Relaxed crystal structures

CoMnO4 (I41md), relaxed in r2SCAN+U:
{"group": "I4_1md", "cell": {"a": 6.095, "c": 5.754}, "sites": [["Mn", "4a", 0, 0, 0], ["Co", "4a", 0, 0, 0.5038], ["O", "8b", 0, 0.3063, 0.0022], ["O", "8b", 0, 0.3013, 0.5018]]}
